Relaxed crystal structures

SmTaN2 (P63/mmc), relaxed in r2SCAN:
{"group": "P6_3/mmc", "cell": {"a": 3.202, "c": 11.373}, "sites": [["Sm", "2a", 0, 0, 0], ["Ta", "2d", "1/3", "2/3", 0.75], ["N", "4f", "1/3", "2/3", 0.1387]]}
